Relaxed structures from a DFT study of B on Si's site next to a vacancy of C in SiC (P63mc)

They can include metastable forms and reference structures, such as a clean host or a free molecule. Learned potentials proposed many of the starting structures, and made any amorphous part.

A periodic cell (BC199Si199, charge +1), relaxed in HSE06:
399
Lattice="15.3638 0 0 -7.6819 13.3055 0 0 0 20.1123" pbc="T T T"
Si 0 -0.001 0
Si 3.073 -0.001 0.001
Si 6.145 -0.001 0
Si 1.537 2.661 -0.001
Si 4.608 2.661 -0.001
Si -3.073 5.323 0
Si 0 5.323 -0.001
Si 3.073 5.322 -0.001
Si 6.145 5.323 -0.001
Si 9.219 5.323 0
Si -4.609 7.984 0.001
Si -1.537 7.984 0.001
Si 1.536 7.983 -0.001
Si 4.609 7.983 -0.001
Si 7.682 7.984 0.001
Si -6.145 10.644 0.001
Si -3.073 10.644 0.001
Si -0.001 10.644 0
Si 6.146 10.644 0
C 3.073 -0.001 1.888
C 6.147 -0.001 1.888
C 9.218 0 1.88
C 12.291 0 1.88
C 15.363 -0.001 1.888
C -1.535 2.662 1.881
C 1.537 2.661 1.885
C 4.609 2.661 1.885
C 7.68 2.662 1.881
C 10.755 2.661 1.88
C 0 5.323 1.885
C 3.073 5.322 1.885
C 6.145 5.323 1.885
C 9.219 5.321 1.888
C 12.29 5.321 1.888
C -4.609 7.983 1.889
C -1.537 7.984 1.888
C 1.536 7.983 1.885
C 4.609 7.983 1.885
C 7.682 7.984 1.888
C -6.146 10.645 1.889
C -3.073 10.645 1.889
C 0 10.646 1.888
C 3.073 10.642 1.881
C 6.145 10.646 1.888
Si 0.001 1.774 2.511
Si 3.073 1.774 2.513
Si 6.145 1.774 2.511
Si 9.216 1.775 2.501
Si 12.293 1.775 2.501
Si -1.536 4.436 2.511
Si 1.537 4.435 2.512
Si 4.609 4.435 2.512
Si 7.681 4.436 2.511
Si 10.755 4.432 2.513
Si -3.073 7.095 2.516
Si 0 7.096 2.513
Si 3.073 7.096 2.512
Si 6.145 7.096 2.513
Si 9.218 7.095 2.516
Si -4.609 9.757 2.517
Si -1.536 9.758 2.517
Si 1.536 9.756 2.511
Si 4.609 9.756 2.511
Si 7.681 9.758 2.516
Si -6.146 12.419 2.517
Si -3.072 12.419 2.517
Si 0.003 12.42 2.513
Si 3.073 12.416 2.501
Si 6.142 12.42 2.513
C 0 1.775 4.404
C 3.073 1.774 4.406
C 6.145 1.775 4.404
C 9.216 1.775 4.39
C 12.293 1.776 4.39
C -1.536 4.435 4.404
C 1.536 4.435 4.405
C 4.609 4.435 4.405
C 7.681 4.435 4.404
C 10.755 4.426 4.413
C -3.073 7.092 4.411
C 0 7.096 4.406
C 3.073 7.096 4.405
C 6.145 7.096 4.406
C 9.218 7.092 4.411
C -4.609 9.757 4.411
C -1.533 9.759 4.411
C 1.537 9.757 4.404
C 4.609 9.757 4.404
C 7.678 9.759 4.411
C -6.149 12.42 4.411
C -3.07 12.42 4.411
C 0.008 12.423 4.413
C 3.073 12.416 4.39
C 6.137 12.423 4.413
Si 3.073 0.001 5.028
Si 6.151 0.003 5.028
Si 9.232 0.008 5.01
Si 12.277 0.008 5.01
Si 15.358 0.003 5.028
Si 10.755 2.645 5.01
Si -1.535 2.662 5.016
Si 1.536 2.662 5.024
Si 4.609 2.662 5.024
Si 7.68 2.662 5.016
Si 0.001 5.322 5.024
Si 3.073 5.322 5.025
Si 6.145 5.322 5.024
Si 9.218 5.316 5.028
Si 12.291 5.315 5.028
Si -4.609 7.981 5.029
Si -1.535 7.983 5.028
Si 1.537 7.983 5.024
Si 4.608 7.983 5.024
Si 7.681 7.983 5.028
Si -6.147 10.645 5.029
Si -3.071 10.645 5.029
Si 0.006 10.648 5.028
Si 3.073 10.643 5.016
Si 6.14 10.648 5.028
C 3.073 0.002 6.916
C 6.178 0.006 6.917
C 15.331 0.006 6.917
C 9.348 0.075 6.926
C 12.161 0.075 6.926
C 10.755 2.511 6.926
C -1.535 2.662 6.905
C 1.534 2.661 6.912
C 4.611 2.661 6.912
C 7.68 2.662 6.905
C -0.001 5.32 6.912
C 3.073 5.322 6.913
C 6.146 5.32 6.912
C 9.229 5.291 6.917
C 12.28 5.291 6.917
C -1.535 7.982 6.916
C 1.537 7.985 6.912
C 4.608 7.985 6.912
C 7.68 7.982 6.916
C 10.755 7.977 6.916
C -3.068 10.647 6.916
C 3.073 10.643 6.905
C 9.213 10.647 6.916
C 0.022 10.669 6.917
C 6.124 10.669 6.917
B 10.754 0.887 7.088
Si 1.523 0.889 7.538
Si 4.622 0.889 7.538
Si 7.739 0.899 7.522
Si 13.77 0.899 7.522
Si -0.001 3.547 7.537
Si 3.073 3.547 7.539
Si 6.147 3.547 7.537
Si 9.236 3.492 7.522
Si 12.273 3.492 7.522
Si -1.541 6.197 7.538
Si 1.535 6.21 7.539
Si 4.61 6.21 7.539
Si 7.686 6.197 7.538
Si 10.755 6.197 7.538
Si -3.072 8.87 7.541
Si 0.008 8.88 7.538
Si 3.073 8.872 7.537
Si 6.137 8.88 7.538
Si 9.217 8.87 7.541
Si -4.609 11.533 7.541
Si -1.526 11.537 7.538
Si 7.671 11.537 7.538
Si 1.576 11.575 7.522
Si 4.57 11.575 7.522
C 1.526 0.889 9.432
C 4.619 0.889 9.432
C 7.722 0.895 9.426
C 13.788 0.895 9.426
C -0.004 3.546 9.432
C 3.073 3.547 9.433
C 6.15 3.546 9.432
C 9.231 3.509 9.426
C 12.279 3.51 9.426
C -1.54 6.2 9.432
C 1.535 6.21 9.433
C 4.61 6.21 9.433
C 7.686 6.199 9.432
C 10.755 6.203 9.432
C -3.072 8.87 9.433
C 0.006 8.878 9.432
C 3.073 8.875 9.432
C 6.139 8.878 9.432
C 9.218 8.87 9.433
C -4.609 11.532 9.433
C -1.531 11.535 9.432
C 7.676 11.535 9.432
C 1.563 11.561 9.426
C 4.582 11.562 9.426
Si -1.533 2.663 10.061
Si 1.536 2.662 10.055
Si 4.61 2.662 10.055
Si 7.678 2.663 10.061
Si 10.755 2.682 10.105
Si 0.001 5.321 10.055
Si 3.073 5.322 10.054
Si 6.145 5.321 10.055
Si 9.226 5.317 10.056
Si 12.283 5.317 10.056
Si -4.609 7.983 10.054
Si -1.538 7.984 10.054
Si 1.538 7.983 10.055
Si 4.608 7.983 10.055
Si 7.683 7.984 10.054
Si -6.146 10.645 10.054
Si -3.073 10.645 10.054
Si 3.073 10.64 10.061
Si 0 10.654 10.056
Si 6.145 10.654 10.056
Si -4.609 13.304 10.054
Si -1.528 13.301 10.056
Si 1.518 13.295 10.105
Si 4.627 13.295 10.105
Si 7.674 13.301 10.056
C 3.073 0.001 11.938
C 6.151 0.002 11.939
C 15.358 0.002 11.939
C 1.536 2.661 11.94
C 4.61 2.661 11.94
C 7.683 2.66 11.943
C 13.826 2.66 11.943
C 0 5.322 11.94
C 3.073 5.322 11.94
C 6.145 5.321 11.94
C 9.219 5.316 11.939
C 12.29 5.316 11.939
C -4.609 7.982 11.939
C -1.535 7.983 11.938
C 1.537 7.984 11.94
C 4.608 7.984 11.94
C 7.681 7.983 11.939
C -6.147 10.645 11.939
C -3.071 10.645 11.939
C 0.005 10.648 11.939
C 3.073 10.646 11.943
C 6.141 10.648 11.939
C 9.229 0.006 11.959
C 12.28 0.006 11.959
C 10.755 2.649 11.959
Si 0.003 1.776 12.574
Si 3.073 1.775 12.571
Si 6.143 1.776 12.574
Si 9.21 1.779 12.592
Si 12.3 1.779 12.592
Si -1.534 4.437 12.574
Si 1.537 4.436 12.572
Si 4.608 4.436 12.572
Si 7.679 4.437 12.574
Si 10.755 4.444 12.578
Si -3.073 7.097 12.57
Si 0.001 7.096 12.571
Si 3.073 7.095 12.572
Si 6.145 7.096 12.571
Si 9.218 7.097 12.569
Si -4.609 9.757 12.57
Si -1.537 9.757 12.57
Si 1.536 9.754 12.574
Si 4.609 9.754 12.574
Si 7.682 9.757 12.57
Si -6.145 12.418 12.57
Si -3.074 12.418 12.57
Si -0.008 12.414 12.578
Si 3.073 12.408 12.592
Si 6.153 12.414 12.578
C 0 1.774 14.463
C 3.073 1.774 14.461
C 6.146 1.774 14.463
C 9.218 1.774 14.471
C 12.292 1.774 14.471
C -1.536 4.435 14.463
C 1.536 4.435 14.462
C 4.609 4.435 14.462
C 7.682 4.435 14.463
C 10.755 4.434 14.464
C -3.073 7.095 14.46
C 0 7.096 14.461
C 3.073 7.096 14.462
C 6.145 7.096 14.461
C 9.218 7.095 14.46
C -4.609 9.757 14.46
C -1.536 9.758 14.46
C 1.536 9.757 14.463
C 4.609 9.757 14.463
C 7.681 9.758 14.46
C -6.146 12.419 14.46
C -3.072 12.419 14.46
C 0.001 12.419 14.464
C 3.073 12.418 14.471
C 6.144 12.419 14.464
Si 0.002 0.001 15.086
Si 3.073 0 15.084
Si 6.143 0.001 15.086
Si 9.217 -0.001 15.093
Si 12.292 -0.001 15.093
Si -1.533 2.663 15.09
Si 1.537 2.662 15.085
Si 4.608 2.662 15.085
Si 7.678 2.663 15.09
Si 10.755 2.663 15.093
Si -3.071 5.323 15.086
Si 0.001 5.323 15.085
Si 3.073 5.322 15.085
Si 6.144 5.323 15.085
Si 9.216 5.323 15.086
Si -4.609 7.983 15.084
Si -1.536 7.983 15.084
Si 1.536 7.982 15.085
Si 4.609 7.982 15.085
Si 7.681 7.983 15.084
Si -6.146 10.644 15.084
Si -3.073 10.644 15.084
Si 0 10.642 15.086
Si 3.073 10.64 15.09
Si 6.146 10.642 15.086
C 0 0 16.97
C 3.073 0 16.969
C 6.145 0 16.97
C 9.218 0 16.973
C 12.292 0 16.973
C -1.536 2.662 16.972
C 1.537 2.661 16.97
C 4.609 2.661 16.97
C 7.681 2.662 16.972
C 10.755 2.662 16.973
C -3.073 5.323 16.97
C 0 5.323 16.97
C 3.073 5.322 16.969
C 6.146 5.323 16.97
C 9.218 5.323 16.97
C -4.609 7.983 16.969
C -1.537 7.983 16.969
C 1.536 7.983 16.97
C 4.609 7.983 16.97
C 7.682 7.983 16.969
C -6.146 10.644 16.969
C -3.073 10.644 16.969
C -0.001 10.644 16.97
C 3.073 10.643 16.972
C 6.146 10.644 16.97
Si 1.537 0.887 17.6
Si 4.608 0.887 17.6
Si 7.68 0.887 17.6
Si 10.755 0.887 17.601
Si 13.829 0.887 17.6
Si 0.001 3.549 17.6
Si 3.073 3.548 17.599
Si 6.144 3.549 17.6
Si 9.217 3.549 17.6
Si 12.292 3.549 17.6
Si -1.536 6.21 17.6
Si 1.536 6.209 17.599
Si 4.609 6.209 17.599
Si 7.682 6.21 17.6
Si 10.755 6.21 17.6
Si -3.073 8.87 17.599
Si -0.001 8.87 17.6
Si 3.073 8.868 17.6
Si 6.146 8.87 17.6
Si 9.218 8.87 17.599
Si -4.609 11.531 17.6
Si -1.537 11.531 17.6
Si 1.536 11.53 17.6
Si 4.61 11.53 17.6
Si 7.683 11.531 17.6
C 1.536 0.886 19.491
C 4.609 0.886 19.491
C 7.681 0.887 19.49
C 10.755 0.887 19.489
C 13.828 0.887 19.49
C 0.001 3.549 19.49
C 3.073 3.548 19.49
C 6.144 3.549 19.49
C 9.218 3.549 19.49
C 12.292 3.549 19.49
C -1.537 6.21 19.491
C 1.536 6.209 19.49
C 4.609 6.209 19.49
C 7.682 6.21 19.491
C 10.755 6.21 19.491
C -3.073 8.87 19.492
C -0.001 8.87 19.491
C 3.073 8.869 19.49
C 6.146 8.87 19.491
C 9.219 8.87 19.492
C -4.609 11.531 19.492
C -1.537 11.531 19.491
C 1.536 11.53 19.49
C 4.609 11.53 19.49
C 7.682 11.531 19.491
Si 9.217 -0.001 20.108
Si 12.292 -0.001 20.108
Si -1.535 2.662 20.109
Si 7.68 2.662 20.109
Si 10.755 2.662 20.108
Si 3.073 10.642 20.109

A periodic cell (BC199Si199, net moment 1 μB), relaxed in HSE06:
399
Lattice="15.3638 0 0 -7.6819 13.3055 0 0 0 20.1123" pbc="T T T"
Si 0.001 0 -0.002
Si 6.145 0 -0.002
Si 9.218 -0.001 0
Si 12.292 -0.001 0
Si -1.535 2.66 -0.001
Si 1.537 2.661 -0.001
Si 4.609 2.661 -0.001
Si 7.681 2.66 -0.001
Si 10.755 2.66 0
Si -3.072 5.32 -0.001
Si 0 5.322 0
Si 3.073 5.323 0.001
Si 6.145 5.322 -0.001
Si 9.218 5.32 -0.001
Si 1.536 7.985 0
Si 4.609 7.985 0
Si 0 10.646 -0.002
Si 3.073 10.645 0
Si 6.145 10.646 -0.002
C 0.001 -0.001 1.885
C 3.073 -0.001 1.883
C 6.145 -0.001 1.885
C -1.535 2.658 1.886
C 1.537 2.66 1.885
C 4.609 2.66 1.885
C 7.68 2.658 1.886
C 10.755 2.658 1.886
C -3.072 5.318 1.884
C 0.001 5.32 1.886
C 3.073 5.322 1.888
C 6.145 5.32 1.886
C 9.218 5.318 1.884
C -1.536 7.98 1.882
C 1.537 7.984 1.887
C 4.609 7.984 1.887
C 7.681 7.98 1.882
C 10.755 7.979 1.88
C -3.072 10.642 1.881
C 0 10.646 1.885
C 3.073 10.645 1.888
C 6.145 10.646 1.885
C 9.218 10.642 1.881
C 1.535 13.304 1.888
C 4.611 13.304 1.888
Si 0.002 1.772 2.517
Si 3.073 1.773 2.514
Si 6.143 1.772 2.517
Si 9.217 1.772 2.516
Si 12.292 1.772 2.516
Si -1.535 4.432 2.514
Si 1.537 4.433 2.517
Si 4.608 4.433 2.517
Si 7.681 4.432 2.514
Si 10.755 4.432 2.514
Si -3.072 7.093 2.51
Si 0.001 7.094 2.514
Si 3.073 7.097 2.516
Si 6.145 7.094 2.514
Si 9.218 7.093 2.51
Si -4.609 9.753 2.505
Si -1.534 9.754 2.509
Si 1.536 9.758 2.517
Si 4.61 9.758 2.517
Si 7.68 9.754 2.509
Si -6.146 12.416 2.511
Si -3.073 12.416 2.511
Si -0.003 12.419 2.519
Si 3.073 12.419 2.518
Si 6.149 12.419 2.519
C 0.004 1.771 4.411
C 3.073 1.771 4.405
C 6.141 1.771 4.411
C 9.217 1.772 4.408
C 12.293 1.772 4.408
C -1.534 4.431 4.407
C 1.538 4.43 4.411
C 4.607 4.43 4.411
C 7.68 4.431 4.407
C 10.755 4.431 4.406
C -3.071 7.09 4.402
C 0.002 7.092 4.406
C 3.073 7.097 4.408
C 6.144 7.092 4.406
C 9.217 7.09 4.402
C -4.609 9.747 4.394
C -1.533 9.75 4.397
C 1.535 9.76 4.411
C 4.611 9.76 4.411
C 7.678 9.75 4.397
C -6.145 12.412 4.403
C -3.073 12.412 4.403
C -0.007 12.42 4.415
C 3.073 12.42 4.411
C 6.153 12.42 4.415
Si 0.012 0 5.04
Si 6.134 0 5.04
Si 9.215 -0.001 5.032
Si 12.295 -0.001 5.032
Si -1.533 2.657 5.03
Si 1.54 2.655 5.036
Si 4.605 2.655 5.036
Si 7.679 2.657 5.03
Si 10.755 2.657 5.028
Si 0.002 5.318 5.029
Si 3.073 5.322 5.029
Si 6.144 5.318 5.029
Si 9.217 5.316 5.026
Si 12.292 5.316 5.026
Si -1.536 7.978 5.023
Si 1.535 7.984 5.029
Si 4.61 7.984 5.029
Si 7.681 7.978 5.023
Si 10.755 7.974 5.019
Si -3.073 10.634 5.009
Si -0.006 10.644 5.032
Si 3.073 10.646 5.032
Si 6.152 10.644 5.031
Si 9.219 10.634 5.009
Si -4.609 13.299 5.021
C 0.026 0.001 6.936
C 6.12 0.001 6.936
C 9.211 0 6.919
C 12.298 0 6.919
C -1.53 2.654 6.916
C 1.545 2.652 6.927
C 4.601 2.652 6.927
C 7.676 2.654 6.916
C 10.755 2.655 6.915
C 0.003 5.317 6.916
C 3.073 5.327 6.916
C 6.143 5.317 6.916
C 9.216 5.312 6.912
C 12.293 5.312 6.912
C -1.537 7.974 6.91
C 1.534 7.987 6.916
C 4.612 7.987 6.916
C 7.682 7.974 6.91
C 10.755 7.968 6.903
C -3.067 10.619 6.888
C -0.014 10.647 6.922
C 3.073 10.648 6.92
C 6.159 10.647 6.922
C 9.212 10.619 6.887
C -4.609 13.297 6.9
Si 7.665 0.88 7.549
Si 10.755 0.881 7.545
Si 13.844 0.88 7.549
Si 0.007 3.541 7.543
Si 6.139 3.541 7.543
Si 9.215 3.538 7.542
Si 12.294 3.538 7.542
Si 3.073 3.555 7.548
Si -1.536 6.202 7.541
Si 1.535 6.212 7.543
Si 4.61 6.212 7.543
Si 7.681 6.202 7.541
Si 10.755 6.196 7.539
Si -3.077 8.856 7.532
Si -0.008 8.871 7.542
Si 3.073 8.873 7.543
Si 6.153 8.871 7.542
Si 9.223 8.855 7.531
Si -4.61 11.511 7.473
Si -1.565 11.527 7.548
Si 1.527 11.531 7.544
Si 4.618 11.531 7.544
Si 7.711 11.527 7.548
Si 1.578 0.878 7.584
Si 4.567 0.878 7.584
C 7.638 0.872 9.44
C 10.755 0.876 9.437
C 13.871 0.872 9.44
C 0.009 3.539 9.436
C 6.137 3.539 9.436
C 9.212 3.532 9.435
C 12.297 3.532 9.435
C 3.073 3.572 9.44
C -1.538 6.203 9.434
C 1.533 6.219 9.435
C 4.613 6.219 9.435
C 7.684 6.204 9.434
C 10.755 6.182 9.432
C -3.094 8.849 9.421
C 9.24 8.849 9.421
C -0.015 8.875 9.434
C 3.073 8.876 9.435
C 6.161 8.875 9.434
C -1.652 11.527 9.439
C 1.509 11.529 9.436
C 4.637 11.529 9.436
C 7.797 11.527 9.439
C 1.675 0.852 9.499
C 4.471 0.852 9.499
Si -1.525 2.649 10.057
Si 7.671 2.649 10.057
Si 1.555 2.671 10.067
Si 4.591 2.671 10.067
Si 10.755 2.651 10.056
Si 0.004 5.322 10.057
Si 3.073 5.34 10.058
Si 6.142 5.322 10.057
Si 9.216 5.307 10.055
Si 12.294 5.307 10.055
Si -1.544 7.984 10.055
Si 1.53 7.994 10.055
Si 4.615 7.994 10.055
Si 7.69 7.984 10.055
Si 10.755 7.95 10.053
Si -5.998 10.604 10.078
Si -3.218 10.603 10.079
Si -0.054 10.647 10.056
Si 3.073 10.649 10.055
Si 6.2 10.647 10.056
Si -7.605 13.303 10.069
Si -1.613 13.303 10.069
Si 1.516 13.303 10.056
Si 4.629 13.303 10.056
B 3.073 0.424 10.215
C 3.073 0.039 11.805
C 0.006 0.007 11.945
C 6.14 0.007 11.945
C 9.213 0.002 11.941
C 12.296 0.002 11.941
C -1.533 2.662 11.943
C 1.537 2.679 11.948
C 4.609 2.679 11.948
C 7.679 2.662 11.943
C 10.755 2.659 11.942
C -3.072 5.32 11.942
C -0.001 5.329 11.942
C 3.073 5.335 11.944
C 6.147 5.329 11.942
C 9.218 5.32 11.941
C -1.543 7.989 11.94
C 1.533 7.992 11.94
C 4.613 7.992 11.94
C 7.689 7.989 11.94
C 10.755 7.98 11.941
C -0.013 10.651 11.939
C 3.073 10.651 11.939
C 6.159 10.651 11.938
C -3.089 10.65 11.956
C -6.128 10.65 11.955
Si -6.125 12.443 12.532
Si -3.093 12.443 12.532
Si 0.003 1.781 12.571
Si 3.073 1.791 12.562
Si 6.142 1.781 12.571
Si 9.216 1.775 12.571
Si 12.293 1.775 12.571
Si -1.535 4.437 12.571
Si 1.536 4.449 12.575
Si 4.61 4.449 12.575
Si 7.681 4.437 12.571
Si 10.755 4.433 12.571
Si -3.074 7.094 12.571
Si -0.003 7.104 12.569
Si 3.073 7.108 12.57
Si 6.149 7.104 12.569
Si 9.22 7.094 12.571
Si -4.609 9.754 12.589
Si -1.545 9.765 12.569
Si 1.531 9.766 12.565
Si 4.615 9.766 12.565
Si 7.691 9.766 12.568
Si -0.008 12.424 12.569
Si 3.073 12.424 12.567
Si 6.154 12.424 12.569
C -6.132 12.427 14.438
C -3.086 12.427 14.438
C 0.002 1.779 14.461
C 3.073 1.775 14.454
C 6.144 1.779 14.461
C 9.217 1.776 14.462
C 12.292 1.776 14.462
C -1.535 4.437 14.462
C 1.537 4.442 14.465
C 4.608 4.442 14.465
C 7.681 4.437 14.462
C 10.755 4.436 14.462
C -3.073 7.096 14.463
C -0.001 7.101 14.461
C 3.073 7.104 14.462
C 6.147 7.101 14.461
C 9.218 7.096 14.463
C -4.609 9.752 14.472
C -1.538 9.761 14.461
C 1.535 9.764 14.458
C 4.611 9.764 14.458
C 7.684 9.761 14.461
C -0.004 12.422 14.46
C 3.073 12.423 14.46
C 6.149 12.422 14.46
Si 0.008 0.003 15.073
Si 3.073 0.004 15.079
Si 6.138 0.003 15.073
Si 9.217 0.002 15.082
Si 12.293 0.002 15.082
Si -1.535 2.663 15.083
Si 1.537 2.666 15.08
Si 4.609 2.666 15.08
Si 7.681 2.663 15.083
Si 10.755 2.662 15.084
Si -3.072 5.322 15.084
Si 0 5.327 15.084
Si 3.073 5.33 15.085
Si 6.146 5.327 15.084
Si 9.218 5.322 15.084
Si -4.609 7.981 15.087
Si -1.538 7.987 15.083
Si 1.535 7.989 15.082
Si 4.61 7.989 15.082
Si 7.683 7.987 15.083
Si -0.002 10.648 15.082
Si 3.073 10.649 15.08
Si 6.148 10.648 15.081
Si -6.142 10.651 15.075
Si -3.076 10.651 15.075
C 0.003 0.001 16.963
C 3.073 0.003 16.966
C 6.142 0.001 16.963
C 9.218 0.001 16.968
C 12.292 0.001 16.968
C -1.535 2.662 16.969
C 1.538 2.664 16.967
C 4.608 2.664 16.967
C 7.681 2.662 16.969
C 10.755 2.661 16.97
C -3.073 5.322 16.97
C 0 5.325 16.97
C 3.073 5.326 16.971
C 6.146 5.325 16.97
C 9.218 5.322 16.97
C -4.609 7.983 16.971
C -1.537 7.985 16.969
C 1.536 7.987 16.969
C 4.61 7.987 16.969
C 7.682 7.985 16.969
C -6.145 10.649 16.964
C -3.073 10.649 16.964
C 0 10.647 16.968
C 3.073 10.646 16.967
C 6.146 10.647 16.968
Si 1.537 0.889 17.596
Si 4.609 0.889 17.596
Si 7.68 0.887 17.595
Si 10.755 0.887 17.598
Si 13.829 0.887 17.595
Si 9.218 3.548 17.599
Si 12.292 3.548 17.599
Si 0.001 3.55 17.597
Si 3.073 3.551 17.598
Si 6.145 3.55 17.597
Si -1.537 6.211 17.598
Si 1.536 6.213 17.599
Si 4.61 6.213 17.599
Si 7.683 6.211 17.598
Si 10.755 6.209 17.599
Si -3.073 8.873 17.595
Si 0 8.873 17.598
Si 3.073 8.873 17.598
Si 6.146 8.873 17.597
Si 9.219 8.873 17.595
Si -4.609 11.535 17.594
Si -1.537 11.534 17.595
Si 1.536 11.533 17.597
Si 4.609 11.533 17.597
Si 7.683 11.534 17.595
C 1.537 0.888 19.488
C 4.609 0.888 19.488
C 7.681 0.886 19.488
C 10.755 0.886 19.491
C 13.828 0.886 19.488
C 0.001 3.548 19.489
C 3.073 3.549 19.49
C 6.145 3.548 19.489
C 9.218 3.547 19.49
C 12.292 3.547 19.49
C -1.536 6.209 19.49
C 1.536 6.211 19.491
C 4.609 6.211 19.491
C 7.682 6.209 19.49
C 10.755 6.207 19.49
C -3.073 8.871 19.487
C 0 8.871 19.49
C 3.073 8.872 19.49
C 6.146 8.871 19.49
C 9.218 8.871 19.487
C -4.609 11.532 19.487
C -1.536 11.532 19.488
C 1.537 11.532 19.49
C 4.609 11.532 19.49
C 7.682 11.532 19.488
Si 3.073 0 20.109
Si -4.609 7.982 20.107
Si -1.536 7.983 20.109
Si 7.682 7.983 20.109
Si -6.146 10.645 20.108
Si -3.073 10.645 20.108
